Relaxed structures: Pd2Zn5

The outermost plane of Zn on both faces of a (100) film of Pd2Zn5 was replaced by Li, Mg or Hg. The film has 21 atoms in its cell. They relaxed, at the in-plane lattice that an earlier step gave it.

A (100) film of Pd2Zn5, about 13 Å thick, relaxed in PBEsol:
21
Lattice="8.7073 0 0 0 2.709 0 0 0 25.2817" pbc="T T F"
Zn 8.26 1.355 6.519
Pd 6.143 0 6.923
Zn 1.674 1.355 7.791
Zn 4.267 1.355 8.024
Zn 6.86 1.355 8.926
Pd 2.796 0 9.793
Zn 0.508 1.355 10.125
Zn 4.842 1.355 10.821
Pd 7.077 0 11.118
Zn 2.571 1.355 12.07
Zn 0 1.355 12.641
Zn 6.136 1.355 13.212
Pd 1.63 0 14.164
Zn 3.866 1.355 14.461
Zn 8.199 1.355 15.157
Pd 5.911 0 15.489
Zn 1.847 1.355 16.356
Zn 4.44 1.355 17.257
Zn 7.033 1.355 17.491
Pd 2.564 0 18.359
Zn 0.447 1.355 18.763

A (100) film of Pd2Zn5, about 13 Å thick, relaxed in r2SCAN:
21
Lattice="8.7073 0 0 0 2.709 0 0 0 25.2817" pbc="T T F"
Zn 8.27 1.355 6.418
Pd 6.155 0 6.877
Zn 1.658 1.355 7.754
Zn 4.26 1.355 7.964
Zn 6.866 1.355 8.889
Pd 2.8 0 9.76
Zn 0.508 1.355 10.114
Zn 4.833 1.355 10.815
Pd 7.065 0 11.099
Zn 2.556 1.355 12.056
Zn 0 1.355 12.641
Zn 6.151 1.355 13.226
Pd 1.642 0 14.183
Zn 3.874 1.355 14.467
Zn 8.199 1.355 15.168
Pd 5.907 0 15.522
Zn 1.841 1.355 16.393
Zn 4.448 1.355 17.317
Zn 7.049 1.355 17.528
Pd 2.553 0 18.404
Zn 0.438 1.355 18.864

A (100) film of Pd2Zn5, about 13 Å thick, with Li for the outermost Zn, relaxed in PBEsol:
21
Lattice="8.7073 0 0 0 2.709 0 0 0 25.2405" pbc="T T F"
Li 8.145 1.355 6.347
Pd 6.006 0 6.954
Zn 1.57 1.355 7.81
Zn 4.185 1.355 8.05
Zn 6.972 1.355 8.819
Pd 2.787 0 9.816
Zn 0.523 1.355 10.163
Zn 4.854 1.355 10.787
Pd 7.082 0 11.056
Zn 2.583 1.355 12.089
Zn 0 1.355 12.62
Zn 6.124 1.355 13.152
Pd 1.626 0 14.184
Zn 3.854 1.355 14.453
Zn 8.184 1.355 15.077
Pd 5.92 0 15.424
Zn 1.735 1.355 16.422
Zn 4.523 1.355 17.19
Zn 7.137 1.355 17.431
Pd 2.701 0 18.286
Li 0.563 1.355 18.894

A (100) film of Pd2Zn5, about 13 Å thick, with Li for the outermost Zn, relaxed in r2SCAN:
21
Lattice="8.7073 0 0 0 2.709 0 0 0 25.2405" pbc="T T F"
Li 8.157 1.355 6.281
Pd 6.015 0 6.912
Zn 1.567 1.355 7.771
Zn 4.179 1.355 8.001
Zn 6.979 1.355 8.783
Pd 2.796 0 9.792
Zn 0.527 1.355 10.149
Zn 4.85 1.355 10.784
Pd 7.076 0 11.036
Zn 2.57 1.355 12.08
Zn 0 1.355 12.62
Zn 6.137 1.355 13.161
Pd 1.632 0 14.204
Zn 3.857 1.355 14.457
Zn 8.18 1.355 15.091
Pd 5.911 0 15.448
Zn 1.728 1.355 16.457
Zn 4.529 1.355 17.24
Zn 7.14 1.355 17.47
Pd 2.692 0 18.329
Li 0.55 1.355 18.96

A (100) film of Pd2Zn5, about 13 Å thick, with Mg for the outermost Zn, relaxed in PBEsol:
21
Lattice="8.7073 0 0 0 2.709 0 0 0 25.2405" pbc="T T F"
Mg 8.228 1.355 6.198
Pd 6.083 0 6.885
Zn 1.679 1.355 7.788
Zn 4.261 1.355 8.05
Zn 6.904 1.355 8.853
Pd 2.8 0 9.807
Zn 0.51 1.355 10.108
Zn 4.854 1.355 10.8
Pd 7.083 0 11.075
Zn 2.57 1.355 12.07
Zn 0 1.355 12.62
Zn 6.137 1.355 13.17
Pd 1.625 0 14.166
Zn 3.853 1.355 14.44
Zn 8.197 1.355 15.133
Pd 5.907 0 15.434
Zn 1.804 1.355 16.388
Zn 4.446 1.355 17.19
Zn 7.028 1.355 17.453
Pd 2.624 0 18.356
Mg 0.479 1.355 19.042

A (100) film of Pd2Zn5, about 13 Å thick, with Mg for the outermost Zn, relaxed in r2SCAN:
21
Lattice="8.7073 0 0 0 2.709 0 0 0 25.2405" pbc="T T F"
Mg 8.235 1.355 6.117
Pd 6.097 0 6.837
Zn 1.664 1.355 7.748
Zn 4.252 1.355 7.991
Zn 6.908 1.355 8.815
Pd 2.805 0 9.776
Zn 0.51 1.355 10.093
Zn 4.848 1.355 10.79
Pd 7.073 0 11.057
Zn 2.558 1.355 12.057
Zn 0 1.355 12.62
Zn 6.15 1.355 13.184
Pd 1.634 0 14.184
Zn 3.859 1.355 14.45
Zn 8.197 1.355 15.148
Pd 5.902 0 15.465
Zn 1.8 1.355 16.425
Zn 4.455 1.355 17.25
Zn 7.044 1.355 17.493
Pd 2.61 0 18.403
Mg 0.473 1.355 19.123

A (100) film of Pd2Zn5, about 13 Å thick, with Hg for the outermost Zn, relaxed in PBEsol:
21
Lattice="8.7073 0 0 0 2.709 0 0 0 25.2405" pbc="T T F"
Hg 8.387 1.355 6.057
Pd 6.089 0 6.909
Zn 1.684 1.355 7.795
Zn 4.289 1.355 8.041
Zn 6.917 1.355 8.861
Pd 2.803 0 9.777
Zn 0.518 1.355 10.125
Zn 4.847 1.355 10.811
Pd 7.081 0 11.08
Zn 2.57 1.355 12.058
Zn 0 1.355 12.62
Zn 6.137 1.355 13.183
Pd 1.627 0 14.16
Zn 3.86 1.355 14.429
Zn 8.189 1.355 15.116
Pd 5.905 0 15.464
Zn 1.79 1.355 16.379
Zn 4.418 1.355 17.2
Zn 7.023 1.355 17.446
Pd 2.618 0 18.331
Hg 0.32 1.355 19.184

A (100) film of Pd2Zn5, about 13 Å thick, with Hg for the outermost Zn, relaxed in r2SCAN:
21
Lattice="8.7073 0 0 0 2.709 0 0 0 25.2405" pbc="T T F"
Hg 8.404 1.355 5.916
Pd 6.1 0 6.867
Zn 1.657 1.355 7.76
Zn 4.278 1.355 7.978
Zn 6.917 1.355 8.83
Pd 2.807 0 9.744
Zn 0.513 1.355 10.108
Zn 4.839 1.355 10.798
Pd 7.068 0 11.067
Zn 2.559 1.355 12.044
Zn 0 1.355 12.62
Zn 6.148 1.355 13.197
Pd 1.639 0 14.173
Zn 3.868 1.355 14.443
Zn 8.194 1.355 15.133
Pd 5.901 0 15.496
Zn 1.79 1.355 16.411
Zn 4.429 1.355 17.262
Zn 7.05 1.355 17.481
Pd 2.607 0 18.373
Hg 0.304 1.355 19.325
